Relaxed structures: R-3m CaCN2(01-12) on Fm-3m LiF(100)

3 cells of CaCN2(01-12) on 8 of LiF(100), with [01-1-1] along [011]; the film is strained by +4.3% and +2.0% in the plane and −2.1% along its normal. The learned potential PET-MAD placed the film on the substrate, for up to three pairs of terminations. DFT then relaxed up to 6 Å on each side of the interface, with the rest of the substrate held and the rest of the film rigid, and the same atoms of each slab alone.

The interface (21 C, 21 Ca, 72 F, 72 Li and 42 N atoms), relaxed in r2SCAN+rVV10:
228
Lattice="5.6093 0 0 0 11.2186 0 0 0 50.4" pbc="T T F"
F 1.407 1.402 7.306
F 4.212 1.402 7.306
F 1.407 4.207 7.306
F 4.212 4.207 7.306
F 1.407 7.011 7.306
F 4.212 7.011 7.306
F 1.407 9.816 7.306
F 4.212 9.816 7.306
Li 0.002 2.803 7.389
Li 2.806 2.803 7.389
Li 0.002 5.607 7.389
Li 2.806 5.607 7.389
Li 0.002 8.412 7.389
Li 2.806 8.412 7.389
Li 0.002 11.217 7.389
Li 2.806 11.217 7.389
F 0.003 0 9.333
F 2.807 0 9.333
Li 1.407 1.404 9.322
Li 4.211 1.404 9.322
F 0.003 2.804 9.333
F 2.807 2.804 9.333
Li 1.407 4.209 9.322
Li 4.211 4.209 9.322
F 0.003 5.609 9.333
F 2.807 5.609 9.333
Li 1.407 7.013 9.322
Li 4.211 7.013 9.322
F 0.003 8.413 9.333
F 2.807 8.413 9.333
Li 1.407 9.818 9.322
Li 4.211 9.818 9.322
Li 0 0 11.322
Li 2.805 0 11.322
F 1.402 1.402 11.322
F 4.207 1.402 11.322
Li 0 2.805 11.322
Li 2.805 2.805 11.322
F 1.402 4.207 11.322
F 4.207 4.207 11.322
Li 0 5.609 11.322
Li 2.805 5.609 11.322
F 1.402 7.012 11.322
F 4.207 7.012 11.322
Li 0 8.414 11.322
Li 2.805 8.414 11.322
F 1.402 9.816 11.322
F 4.207 9.816 11.322
F 0 0 13.305
F 2.805 0 13.305
Li 1.402 1.402 13.305
Li 4.207 1.402 13.305
F 0 2.805 13.305
F 2.805 2.805 13.305
Li 1.402 4.207 13.305
Li 4.207 4.207 13.305
F 0 5.609 13.305
F 2.805 5.609 13.305
Li 1.402 7.012 13.305
Li 4.207 7.012 13.305
F 0 8.414 13.305
F 2.805 8.414 13.305
Li 1.402 9.816 13.305
Li 4.207 9.816 13.305
Li 0 0 15.288
Li 2.805 0 15.288
F 1.402 1.402 15.288
F 4.207 1.402 15.288
Li 0 2.805 15.288
Li 2.805 2.805 15.288
F 1.402 4.207 15.288
F 4.207 4.207 15.288
Li 0 5.609 15.288
Li 2.805 5.609 15.288
F 1.402 7.012 15.288
F 4.207 7.012 15.288
Li 0 8.414 15.288
Li 2.805 8.414 15.288
F 1.402 9.816 15.288
F 4.207 9.816 15.288
F 0 0 17.272
F 2.805 0 17.272
Li 1.402 1.402 17.272
Li 4.207 1.402 17.272
F 0 2.805 17.272
F 2.805 2.805 17.272
Li 1.402 4.207 17.272
Li 4.207 4.207 17.272
F 0 5.609 17.272
F 2.805 5.609 17.272
Li 1.402 7.012 17.272
Li 4.207 7.012 17.272
F 0 8.414 17.272
F 2.805 8.414 17.272
Li 1.402 9.816 17.272
Li 4.207 9.816 17.272
Li 2.81 2.787 19.241
Li 5.605 2.788 19.244
F 1.402 4.208 19.233
F 4.212 4.208 19.233
Li 2.81 5.628 19.241
Li 5.605 5.627 19.244
F 1.402 1.379 19.269
F 4.21 1.38 19.259
F 1.402 7.036 19.27
F 4.21 7.035 19.259
Li 0 8.431 19.288
Li 2.805 8.431 19.291
F 1.403 9.817 19.309
F 4.208 9.817 19.295
Li 0 11.202 19.288
Li 2.806 11.202 19.291
Li 1.4 4.208 21.147
F 2.826 2.784 21.178
F 5.596 2.79 21.205
Li 4.215 4.209 21.194
F 2.826 5.633 21.18
F 5.596 5.626 21.207
F 2.834 -0.001 21.344
F 5.586 0.002 21.341
Li 1.392 1.381 21.268
Li 4.219 1.391 21.25
Li 1.391 7.034 21.271
Li 4.219 7.025 21.25
F 2.834 8.417 21.346
F 5.586 8.415 21.343
Li 1.385 9.817 21.393
Li 4.221 9.817 21.357
F 1.437 4.207 23.024
Li 2.766 2.87 23.071
F 4.186 4.208 23.142
Li 2.766 5.545 23.075
F 1.421 1.487 23.195
Li 0.066 2.901 23.164
Li 0.066 5.512 23.172
F 1.421 6.93 23.2
F 1.418 9.819 23.338
Li 2.746 0.069 23.362
Li 2.746 8.348 23.364
Li 0.082 0.098 23.522
F 4.18 1.562 23.482
F 4.179 6.857 23.486
Li 0.082 8.32 23.524
F 4.175 9.821 23.58
N 0.148 4.219 25.617
N 0.162 0.433 25.688
N 0.161 8 25.689
Ca 4.211 2.322 25.833
C 1.355 4.218 25.825
Ca 4.21 6.111 25.835
C 1.368 0.443 25.878
C 1.368 7.991 25.879
Ca 4.216 9.825 25.932
N 2.576 4.217 26.037
N 2.591 0.453 26.066
N 2.59 7.981 26.067
N 4.218 2.343 28.269
N 4.218 6.09 28.272
N 4.21 9.826 28.354
Ca 2.595 0.484 28.589
C 5.398 2.349 28.618
Ca 2.598 4.219 28.56
C 5.398 6.092 28.619
Ca 2.595 7.956 28.589
C 5.398 9.83 28.667
N 0.971 2.357 28.964
N 0.971 6.095 28.965
N 0.981 9.835 28.977
N 2.795 0.436 30.985
N 2.795 4.175 30.985
N 2.795 7.915 30.985
C 3.938 0.539 31.433
Ca 1.134 2.404 31.434
C 3.938 4.278 31.433
Ca 1.134 6.144 31.434
C 3.938 8.018 31.433
Ca 1.134 9.883 31.434
N 5.081 0.639 31.883
N 5.081 4.378 31.883
N 5.081 8.118 31.883
N 1.492 2.306 33.844
N 1.492 6.045 33.844
N 1.492 9.785 33.844
Ca 5.44 0.535 34.293
C 2.635 2.409 34.292
Ca 5.44 4.274 34.293
C 2.635 6.148 34.292
Ca 5.44 8.014 34.293
C 2.635 9.888 34.292
N 3.777 2.509 34.742
N 3.777 6.248 34.742
N 3.777 9.988 34.742
N 0.188 0.436 36.703
N 0.188 4.175 36.703
N 0.188 7.915 36.703
C 1.331 0.539 37.151
Ca 4.136 2.404 37.152
C 1.331 4.278 37.151
Ca 4.136 6.144 37.152
C 1.331 8.018 37.151
Ca 4.136 9.883 37.152
N 2.474 0.639 37.6
N 2.474 4.378 37.6
N 2.474 8.118 37.6
N 4.327 2.46 39.62
N 4.327 6.2 39.62
N 4.327 9.939 39.62
Ca 2.703 0.593 40.046
C 5.503 2.465 39.98
Ca 2.703 4.332 40.046
C 5.503 6.204 39.98
Ca 2.703 8.072 40.046
C 5.503 9.944 39.98
N 1.07 2.466 40.335
N 1.07 6.205 40.335
N 1.07 9.945 40.335
N 2.736 0.593 42.568
N 2.736 4.333 42.568
N 2.736 8.072 42.568
Ca 1.089 2.459 42.742
Ca 1.089 6.199 42.742
Ca 1.089 9.938 42.742
C 3.954 0.592 42.82
C 3.954 4.332 42.82
C 3.954 8.071 42.82
N 5.156 0.588 43.031
N 5.156 4.327 43.031
N 5.156 8.067 43.031

The strained slab of R-3m CaCN2(01-12) alone (21 C, 21 Ca and 42 N atoms), relaxed in r2SCAN+rVV10:
84
Lattice="5.6093 0 0 0 11.2186 0 0 0 30.72" pbc="T T F"
N 0.193 0.482 6.694
N 0.192 4.221 6.694
N 0.193 7.96 6.694
C 1.399 0.481 6.888
C 1.399 4.221 6.889
C 1.399 7.96 6.889
Ca 4.269 2.351 6.952
Ca 4.269 6.09 6.952
Ca 4.269 9.83 6.952
N 2.622 0.481 7.116
N 2.621 4.221 7.116
N 2.622 7.96 7.116
N 4.256 2.351 9.351
N 4.256 6.091 9.351
N 4.256 9.831 9.351
Ca 2.624 0.486 9.63
Ca 2.624 4.225 9.63
Ca 2.624 7.965 9.63
C 5.437 2.356 9.699
C 5.437 6.096 9.699
C 5.437 9.835 9.699
N 1.01 2.361 10.041
N 1.01 6.101 10.041
N 1.01 9.841 10.041
N 2.852 0.446 12.054
N 2.852 4.186 12.054
N 2.852 7.925 12.054
C 3.995 0.549 12.501
Ca 1.19 2.415 12.502
C 3.995 4.289 12.501
Ca 1.19 6.154 12.502
C 3.995 8.028 12.501
Ca 1.19 9.894 12.502
N 5.137 0.649 12.951
N 5.137 4.389 12.951
N 5.137 8.128 12.951
N 1.548 2.316 14.912
N 1.548 6.056 14.912
N 1.548 9.795 14.912
Ca 5.496 0.545 15.361
C 2.691 2.419 15.36
Ca 5.496 4.285 15.361
C 2.691 6.159 15.36
Ca 5.496 8.024 15.361
C 2.691 9.898 15.36
N 3.834 2.519 15.81
N 3.834 6.259 15.81
N 3.834 9.998 15.81
N 0.245 0.446 17.771
N 0.245 4.186 17.771
N 0.245 7.925 17.771
C 1.388 0.549 18.219
Ca 4.193 2.415 18.22
C 1.388 4.289 18.219
Ca 4.193 6.154 18.22
C 1.388 8.028 18.219
Ca 4.193 9.894 18.22
N 2.53 0.649 18.669
N 2.53 4.389 18.669
N 2.53 8.128 18.669
N 4.384 2.471 20.689
N 4.384 6.21 20.689
N 4.384 9.95 20.689
C 5.56 2.475 21.048
C 5.56 6.215 21.048
C 5.56 9.954 21.048
Ca 2.759 0.603 21.114
Ca 2.759 4.343 21.114
Ca 2.759 8.082 21.114
N 1.126 2.476 21.404
N 1.126 6.216 21.404
N 1.126 9.955 21.404
N 2.793 0.604 23.637
N 2.793 4.343 23.637
N 2.793 8.083 23.637
Ca 1.146 2.47 23.811
Ca 1.146 6.209 23.811
Ca 1.146 9.949 23.811
C 4.01 0.603 23.888
C 4.01 4.342 23.888
C 4.01 8.082 23.888
N 5.212 0.598 24.099
N 5.212 4.338 24.099
N 5.212 8.077 24.099
